Relaxed surfaces of Pt7AuFO15 (P31)

Miller indices refer to the conventional cell with roughly a = 7.0 Å, c = 17.6 Å. A slab's termination, or an adsorbate's site, needn't be the most stable one. Unless it was free, the lattice is the bulk crystal's, which may come from another functional.

A (0001) slab (3 Au, 3 F, 45 O and 21 Pt atoms), relaxed in r2SCAN with the first 30 atoms held:
72
Lattice="6.9959 0 0 -3.4979 6.0586 0 0 0 30.8786" pbc="T T F"
O 4.061 4.425 11.99
O 1.137 5.388 12.009
O 1.621 2.487 12.146
O 4.042 1.854 12.93
F -0.58 3.678 12.921
O -0.123 0.602 13.071
O 2.337 0.013 13.745
Pt 0.603 5.096 13.942
Pt 5.752 1.946 13.984
Pt 2.327 2.028 13.96
Pt 4.082 5.043 13.979
O 2.347 4.061 14.176
O 5.102 0.39 14.908
O 0.54 2.37 14.89
O 4.787 3.421 14.99
O -2.875 5.818 15.804
O 2.938 1.644 15.882
O 0.055 4.742 15.872
O 5.821 2 16.83
Pt 0.581 2.98 16.765
Pt 4.083 3.002 16.854
O 2.334 3.976 16.907
Pt -1.165 6.044 16.859
Au 2.338 6.02 16.889
O 1.134 1.304 17.801
O -1.737 4.349 17.82
O 4.032 0.16 17.957
O 3.369 2.573 18.742
F 0.603 3.718 18.733
O 3.038 5.651 18.883
F -0.178 4.665 7.082
O 3.004 1.64 7.154
O -2.92 5.85 7.173
O 5.831 1.993 7.947
O 2.32 4.021 7.871
Pt 2.287 0.091 8.136
Pt 0.584 3.041 8.11
Pt 4.018 2.95 8.182
Pt 2.402 6.044 8.162
O 4.081 0.241 9.14
O 1.273 1.468 9.071
O -1.795 4.391 9.092
O 2.926 5.638 10.032
O 3.444 2.699 10.118
O 0.562 3.686 10.089
O 5.774 2.037 10.924
Pt -1.219 4.068 10.943
O 2.316 0.013 11.022
Pt 4.05 1.007 11.031
Au 0.552 1.016 11.074
Pt 2.302 4.046 11.065
O 5.818 2.01 19.549
Pt 0.585 0.993 19.815
Pt 4.079 1.003 19.777
Pt -1.218 4.029 19.766
Pt 2.45 4.015 19.772
O -1.19 6.056 20.048
O 4.102 4.217 20.691
O 1.186 5.335 20.671
O 1.617 2.466 20.762
O -0.107 0.592 21.65
O 4.063 1.788 21.651
O -0.552 3.735 21.658
Pt -1.162 2.06 22.639
Pt 2.252 2.06 22.598
Pt 0.669 5.171 22.603
Au -2.833 5.049 22.844
O 2.42 0.086 22.931
O 2.34 4.068 22.874
O 5.216 0.419 23.581
O 0.568 2.277 23.572
O 4.855 3.387 23.746

A (0001) slab (3 Au, 3 F, 45 O and 21 Pt atoms), relaxed in r2SCAN with the first 30 atoms held:
72
Lattice="6.9959 0 0 -3.4979 6.0586 0 0 0 30.8399" pbc="T T F"
O 5.102 0.39 12.025
O 0.54 2.37 12.007
O 4.787 3.421 12.107
O -2.875 5.818 12.921
O 2.938 1.644 12.999
O 0.055 4.742 12.989
O 5.821 2 13.947
Pt 0.581 2.98 13.882
Pt 4.083 3.002 13.971
O 2.334 3.976 14.024
Pt -1.165 6.044 13.976
Au 2.338 6.02 14.006
O 1.134 1.304 14.918
O -1.737 4.349 14.937
O 4.032 0.16 15.074
F 0.603 3.718 15.85
O 3.369 2.573 15.859
O 3.038 5.651 16
O 5.816 2.017 16.673
Pt 0.587 1.014 16.907
Pt 4.076 1.001 16.889
Pt -1.216 4.033 16.87
Pt 2.434 4.008 16.912
O 2.305 0.003 17.105
O 4.107 4.224 17.837
O 1.175 5.341 17.819
O 1.64 2.435 17.919
O -0.103 0.66 18.733
O 4.103 1.723 18.81
O -0.636 3.735 18.8
O 0.587 3.939 7.144
O 2.931 5.687 7.099
O 3.304 2.725 7.226
O 2.369 0.097 7.794
Au 0.532 1.047 8.01
Pt -1.132 4.189 7.979
O -1.217 2.174 8.086
Pt 3.989 1.184 8.2
Pt 2.301 4.138 8.18
O 4.118 4.378 9.102
O 1.58 2.488 9.198
O 1.206 5.544 9.181
O 4.071 1.927 10.101
O -0.116 0.624 10.212
F -0.521 3.632 10.234
O 2.337 0.023 10.78
Pt 5.779 1.945 11.141
Pt 2.311 2.036 11.052
Pt -2.917 5.059 11.073
Pt 0.6 5.101 11.068
O 2.342 4.069 11.297
Pt 0.626 5.064 19.699
O 2.392 0.036 19.847
Pt -1.143 2.026 19.766
Pt 2.361 2.035 19.801
Au -2.877 5.086 19.832
O 2.351 4.045 19.947
O 5.246 0.362 20.704
O 0.593 2.387 20.712
O 4.816 3.389 20.829
O 3.022 1.714 21.719
F -0.042 4.653 21.656
O -2.965 6.028 21.85
Pt 5.736 0.028 22.712
Pt 0.666 2.916 22.728
Pt 4.162 3.141 22.684
Pt 2.285 0.089 22.776
O 2.36 4.043 22.907
O -1.146 2.02 22.994
O 4.05 0.102 23.658
O -1.786 4.473 23.669
O 1.364 1.465 23.789

A (10-11) slab (6 Au, 6 F, 90 O and 42 Pt atoms), relaxed in r2SCAN with the first 54 atoms held:
144
Lattice="6.9959 0 0 3.4979 18.4568 0 0 0 24.9058" pbc="T T F"
O 4.121 16.165 10.904
Pt 0.587 1.885 11.027
Pt 4.076 1.863 11.034
O 4.103 3.915 10.983
Pt 2.354 4.936 11.006
Pt 5.842 4.938 11.015
O 7.596 5.962 10.998
Pt 4.091 8.018 11.025
Pt 5.789 11.008 10.967
Pt 2.319 11.09 11.017
O 4.061 12.104 10.968
Pt 4.082 14.186 11.037
Pt 7.599 14.169 10.975
Pt 5.831 17.235 11.037
Pt 7.61 7.988 11.057
O 7.577 10.025 11.076
Au 9.333 17.256 11.069
O 7.53 18.33 11.232
O 7.051 15.876 11.943
O 2.305 1.74 12.048
O 6.893 3.493 11.961
O 3.083 6.586 12.007
O 3.453 9.722 11.975
F 6.416 12.739 11.979
O 9.343 14.05 12.029
O 6.536 0.561 12.072
O 5.841 7.883 12.073
O 8.281 8.393 12.833
O 8.616 11.616 12.85
O 2.386 4.329 12.915
O 5.3 5.271 12.928
O 5.774 10.48 12.918
O 4.787 14.609 12.901
O 4.673 2.177 12.962
O 9.33 16.602 13.006
O 5.259 17.587 12.954
O 4.042 12.149 13.705
Pt 4.125 3.86 13.832
O 7.578 6.12 13.778
Pt 2.308 7.08 13.796
F 7.599 18.241 13.849
Pt 2.282 0.852 13.887
Pt 5.932 0.884 13.924
Au 7.609 3.978 13.872
Pt 5.824 7.042 13.891
Pt 4.056 10.093 13.872
Au 7.543 10.127 13.881
Pt 9.322 13.179 13.878
O 7.536 14.17 13.861
Pt 7.577 16.141 13.9
Pt 4.083 16.232 13.909
O 0.609 1.827 14.024
O 4.067 8.063 14.033
Pt 5.752 13.175 13.964
O 5.908 6.201 7.07
O 4.709 10.478 7.076
O 1.228 4.257 7.192
O 1.586 7.321 7.202
O 9.289 12.352 7.183
O 5.13 13.533 7.192
O 8.145 16.581 7.209
O 2.323 0.001 7.273
O 5.153 1.151 7.274
O 4.07 3.83 7.77
O 4.008 8.05 7.831
O 7.533 10.047 7.931
O 7.553 14.114 7.892
Au 4.144 5.956 7.988
Pt 5.677 9.15 8.04
O 4.049 16.142 7.956
F 0.585 1.815 8.114
Pt 7.566 5.86 8.091
Pt 9.222 15.212 8.139
Pt 5.646 2.784 8.181
Pt 2.359 3.007 8.177
Pt 2.211 8.911 8.181
Au 4.044 12.093 8.16
Pt 7.651 12.08 8.173
Pt 5.784 15.06 8.199
Pt 4.199 18.084 8.22
Pt 7.565 18.222 8.206
O 6.336 4.501 9.084
O 2.374 5.613 9.068
F 6.842 7.644 9.088
O 5.857 11.7 9.088
O 9.36 17.858 9.13
O 3.358 1.482 9.195
O 2.927 10.589 9.154
O 3.36 13.806 9.163
O 6.464 16.788 9.189
O 5.83 1.959 10.049
O 1.615 3.313 10.046
O 2.349 8.106 10.033
O 5.838 14.266 10.034
O 8.65 15.484 10.015
O 1.162 0.14 10.144
O 4.802 6.403 10.149
O 5.253 9.352 10.065
O 8.113 12.435 10.109
F 3.468 5.592 14.671
O 2.878 2.575 14.769
O 5.834 3.632 14.849
O 6.442 8.663 14.848
O 2.327 9.851 14.84
O 2.91 14.887 14.821
O 5.819 15.91 14.781
O 6.888 11.857 14.909
O 10.354 17.845 14.902
O 2.287 0.035 15.736
O 1.72 7.429 15.726
O 9.311 12.397 15.743
O 5.141 1.31 15.75
O 1.409 4.408 15.759
O 5.769 6.196 15.791
O 4.719 10.441 15.76
O 5.097 13.626 15.764
O 8.178 16.524 15.807
Pt 2.404 2.846 16.704
Pt 5.873 3.005 16.734
Pt 7.588 5.989 16.744
Pt 2.343 9.046 16.699
Pt 5.855 8.971 16.731
Pt 4.125 12.194 16.699
Pt 9.414 15.132 16.744
Pt 3.984 18.3 16.727
Pt 7.575 18.3 16.744
Pt 7.504 12.172 16.753
O 0.596 1.897 16.901
Pt 4.026 6.028 16.928
O 7.566 10.07 16.913
O 4.094 3.978 16.952
O 4.066 8.024 17.013
Au 5.904 15.309 16.996
O 7.675 14.154 17.081
O 4.068 16.287 17.067
O 3.408 1.478 17.669
O 6.599 4.553 17.689
O 6.904 7.617 17.685
F 3.059 10.705 17.732
O 5.813 11.957 17.697
O 3.501 13.803 17.686
O 9.296 18.094 17.694
O 2.31 5.851 17.803
O 6.597 16.993 17.861

A (10-10) slab (6 Au, 6 F, 90 O and 42 Pt atoms), relaxed in r2SCAN with the first 61 atoms held:
144
Lattice="6.9959 0 0 0 17.4341 0 0 0 27.0445" pbc="T T F"
O 1.604 0.972 11.145
O 1.802 9.676 11.205
O 0.57 12.677 11.332
O 0.534 4.021 11.375
Pt 5.806 11.671 11.431
Pt 5.831 2.923 11.55
O 5.803 6.052 11.532
O 5.884 8.782 11.501
Pt 2.326 11.665 11.533
O 5.817 14.517 11.517
O 5.835 17.243 11.521
Au 2.338 2.953 11.573
O 4.081 10.758 11.729
O 4.121 1.868 11.776
O 3.038 4.946 11.942
O 2.978 13.491 11.954
O 1.137 15.507 12.205
O 1.175 6.765 12.252
Pt 0.603 0.006 12.498
Pt 0.627 8.64 12.522
Au 4.111 8.764 12.521
Pt 4.082 0.043 12.551
O 0.055 1.936 12.852
F 6.973 10.608 12.872
O 5.259 3.884 13.245
O 5.28 12.577 13.188
O 4.061 15.488 13.169
O 4.107 6.783 13.37
O 2.347 0.24 13.533
Pt 2.319 14.546 13.548
Pt 5.789 14.451 13.528
O 2.334 2.971 13.617
Pt 5.779 5.817 13.561
Pt 2.434 5.859 13.585
O 2.354 8.706 13.553
O 2.341 11.431 13.565
F 0.603 4.797 13.876
O 6.36 7.747 13.858
F 6.416 16.419 13.916
O 0.581 13.559 13.953
O 4.787 1.054 14.172
O 4.841 9.832 14.182
Pt 0.581 2.829 14.613
Pt 4.083 2.918 14.591
Pt 0.614 11.629 14.605
Pt 4.091 11.647 14.564
O 3.453 13.568 14.902
O 3.369 4.805 15.02
O 1.621 15.644 15.107
O 0.54 0.954 15.223
O 1.64 6.865 15.159
O 0.6 9.695 15.213
O 5.774 14.593 15.544
Pt 2.327 0.024 15.565
Pt 5.752 0.048 15.647
O 5.821 2.894 15.594
O 5.816 5.62 15.576
Pt 2.354 8.729 15.558
Pt 5.842 8.734 15.566
O 5.841 11.863 15.598
O 4.042 16.428 15.74
O 0.478 14.809 6.818
O 1.751 12.402 7.142
O 5.867 11.447 7.524
Pt 2.19 14.226 7.496
Pt 5.857 14.475 7.632
O 4.09 13.46 7.673
F 2.523 16.331 7.699
O 5.765 2.883 7.791
O 1.281 9.741 8.124
O 1.07 1.101 8.178
Pt 0.595 11.549 8.509
Pt 4.174 11.594 8.503
Pt 0.483 2.919 8.725
Pt 4.181 2.781 8.779
O 4.839 15.687 8.823
O 3.891 0.865 8.915
O 0.163 4.803 8.86
O 4.076 9.616 8.989
O 6.902 13.466 8.983
O 5.042 6.934 9.114
Pt 5.662 17.363 9.429
Pt 2.116 0.018 9.459
O 2.391 5.782 9.506
Pt 5.79 8.664 9.528
Pt 2.288 8.796 9.493
O 2.364 11.76 9.529
O 2.267 14.537 9.495
O 2.342 2.999 9.573
O 0.576 7.678 9.58
O 0.42 16.366 9.603
O 6.536 10.581 9.917
O 6.45 1.762 10.013
O 4.833 4.1 10.106
O 4.729 12.611 10.12
Pt 0.65 5.825 10.475
Pt 4.049 5.942 10.524
Pt 0.554 14.532 10.533
Au 4.022 14.605 10.52
O 3.302 7.717 10.933
O 3.355 16.572 10.879
O 4.094 7.761 15.799
O 2.907 1.963 15.957
O 3.134 10.578 15.951
O 1.331 12.521 16.176
O 1.17 3.854 16.344
Pt 0.607 5.823 16.542
Pt 4.094 5.873 16.554
Au 0.578 14.517 16.558
Pt 3.991 14.565 16.618
O 6.971 7.686 16.786
O 6.855 16.498 17.027
O 5.115 1.162 17.118
O 5.328 9.733 17.278
O 4.185 4.05 17.419
O 2.339 6.127 17.525
O 4.118 12.705 17.474
O 2.322 8.858 17.595
Pt 2.397 11.65 17.558
Pt 5.933 11.737 17.56
O 2.262 14.447 17.598
O 2.278 17.378 17.561
Pt 2.514 2.983 17.728
Au 5.949 3.127 17.925
O 6.566 13.501 17.974
O 4.697 6.938 18.12
O 6.834 5.018 18.208
O 0.651 10.968 18.208
O 4.466 15.576 18.246
Pt 4.123 0.021 18.423
Pt 0.437 0.26 18.426
O 0.785 2.135 18.402
Pt 4.07 8.723 18.583
Au 0.536 8.835 18.7
O 3.686 1.895 18.933
F 3.46 10.615 19.104
Pt 6.258 6.593 19.28
O 5.832 0.084 19.385
O 2.291 4.003 19.417
Pt 2.543 5.871 19.603
O 5.796 8.539 19.736
F 4.612 5.315 19.968
O 3.069 7.721 19.958
O 0.842 6.304 20.307

A (01-11) slab (6 Au, 6 F, 90 O and 42 Pt atoms), relaxed in r2SCAN with the first 59 atoms held:
144
Lattice="6.9959 0 0 -3.4979 18.4568 0 0 0 27.0487" pbc="T T F"
O 4.107 8.999 11.347
O 4.121 3.833 11.455
O -0.636 10.07 11.493
O 3.375 0.974 11.556
Pt -1.216 8.149 11.845
O -1.155 14.528 11.785
Pt -2.94 17.377 11.826
Au 0.547 17.41 11.812
O 5.835 1.804 11.891
Pt 2.434 8.196 11.854
O 0.6 12.354 12.133
O 1.285 15.4 12.064
O 5.259 6.219 12.181
O 0.055 4.25 12.449
F 0.603 7.288 12.478
O 3.083 13.47 12.538
Pt 0.603 2.31 12.748
Pt 4.082 2.363 12.786
O 2.334 5.479 12.833
Pt -1.154 11.562 12.781
Pt 2.354 11.555 12.776
O 2.32 17.684 12.781
O 1.64 9.663 13.01
O 1.137 0.388 13.107
O -2.928 15.885 13.211
O 4.103 10.739 13.39
O -0.52 16.858 13.531
O 2.347 2.872 13.649
O 3.369 7.672 13.556
Pt 2.308 14.967 13.634
Pt -1.172 14.996 13.733
Pt 0.581 5.671 13.82
Pt 4.083 5.748 13.77
O -1.18 8.624 13.813
O 4.061 0.686 14.023
O 4.787 3.85 13.986
O -1.696 13.009 14.076
O 0.583 14.203 14.216
F 6.416 1.812 14.423
O -0.103 11.015 14.42
O 2.386 12.262 14.649
O 5.821 6.055 14.725
Pt 0.587 9.174 14.684
Pt 4.076 9.161 14.703
Pt 2.291 18.283 14.702
Pt -1.179 18.378 14.69
O 0.54 4.101 15.012
O 1.783 16.4 14.996
O 1.134 7.2 15.063
F 3.475 14.436 15.344
O 2.938 5.276 15.372
O -2.917 17.579 15.397
Pt 2.327 3.335 15.64
O 2.305 9.693 15.575
Au 0.613 12.58 15.618
Pt 5.752 3.384 15.709
Pt 4.125 12.463 15.66
O -1.157 15.442 15.729
O 1.621 1.47 15.802
O 5.781 3.486 7.431
O 0.217 5.643 7.847
O 2.35 7.077 8.107
O -3.014 16.622 8.25
O 1.119 1.938 8.325
Pt 0.504 3.803 8.296
Pt 4.203 3.704 8.406
O 3.766 9.216 8.545
F -0.925 18.207 8.562
O -0.908 10.386 8.9
O 1.724 17.994 8.887
O 2.35 4.258 9.034
Pt 0.723 7.103 9.043
Pt 4.044 7.415 9.033
O 3.88 1.953 9.145
Pt -1.386 16.211 9.053
Pt 2.306 16.167 9.088
O 4.775 5.402 9.227
O -1.832 14.391 9.269
F 0.211 12.518 9.539
O 0.489 15.546 9.61
Au 4.324 10.705 9.762
O 2.397 13.914 9.802
Pt 5.669 1.086 9.916
Pt 2.134 1.299 9.881
O -0.528 3.184 9.884
O -1.14 7.699 9.864
Pt 0.683 10.544 9.963
O 1.338 8.68 10.209
O 0.435 0.292 10.359
O 0.504 5.763 10.496
O 3.101 6.772 10.656
O 2.447 11.037 10.761
O 3.397 15.893 10.752
O -1.196 17.132 10.845
Pt 5.813 4.772 10.925
Pt 0.642 13.995 10.876
Pt 4.102 14.012 10.87
Au 2.314 4.773 10.964
O -2.087 12.181 11.035
O 1.671 2.697 11.162
O 4.686 10.612 15.949
O 4.019 2.422 16.132
O 4.124 7.744 16.124
O -0.017 17.902 16.312
O -0.383 8.864 16.464
O 5.796 0.716 16.551
O -1.16 12.967 16.571
Pt -2.854 15.939 16.605
Pt 0.613 15.976 16.61
Pt 2.438 6.82 16.68
O 5.109 4.927 16.754
Au -1.095 6.972 16.813
O 1.399 14.122 16.784
O 0.729 11.114 17.281
O -0.176 2.936 17.35
O 3.074 12.092 17.394
O 2.379 16.56 17.423
Au 0.626 0.926 17.547
Pt 2.428 10.166 17.55
Pt 4.092 0.979 17.596
O 2.251 3.853 17.578
O 0.727 6.207 17.57
Pt -0.995 10.368 17.639
O -2.169 17.333 17.677
O 1.945 8.328 17.875
O 4.217 14.449 17.964
O 3.585 6.208 18.196
Pt 0.396 4.49 18.298
F 4.233 9.535 18.296
Pt 4.079 4.287 18.354
O -0.244 15.47 18.391
Pt -0.928 13.57 18.502
Pt 2.403 13.795 18.53
O 2.341 0.919 18.693
O 4.489 2.467 18.808
O -1.437 11.717 18.883
O 0.871 17.97 18.987
Pt -0.912 17.277 19.139
O 6.679 0.45 19.2
O 0.74 13.072 19.238
O 5.795 4.666 19.264
Pt 2.741 17.05 19.345
O 2.224 15.191 19.774
O -2.563 16.635 20.036
